Relaxed surfaces of RuRe5Al7 (P4/nmm)

Miller indices refer to the conventional cell with roughly a = 3.1 Å, c = 38.3 Å. A slab's termination, or an adsorbate's site, needn't be the most stable one. Unless it was free, the lattice is the bulk crystal's, which may come from another functional.

A (001) slab (14 Al, 10 Re and 2 Ru atoms), relaxed in PBEsol with the first 19 atoms held:
26
Lattice="3.0816 0 0 0 3.0816 0 0 0 51.1713" pbc="T T F"
Re 2.311 2.311 12.91
Re 0.77 0.77 14.495
Al 2.311 2.311 15.906
Al 0.77 0.77 17.433
Re 2.311 2.311 18.845
Re 0.77 0.77 20.429
Al 2.311 2.311 21.846
Al 0.77 0.77 23.39
Ru 2.311 2.311 24.734
Al 0.77 0.77 26.079
Al 2.311 2.311 27.623
Re 0.77 0.77 29.04
Re 2.311 2.311 30.625
Al 0.77 0.77 32.037
Al 2.311 2.311 33.563
Re 0.77 0.77 34.974
Re 2.311 2.311 36.561
Al 0.77 0.77 37.971
Al 2.311 2.311 39.498
Al 2.311 2.311 7.308
Ru 0.77 0.77 8.644
Al 2.311 2.311 9.984
Al 0.77 0.77 11.518
Re 0.77 0.77 40.917
Re 2.311 2.311 42.499
Al 0.77 0.77 43.868
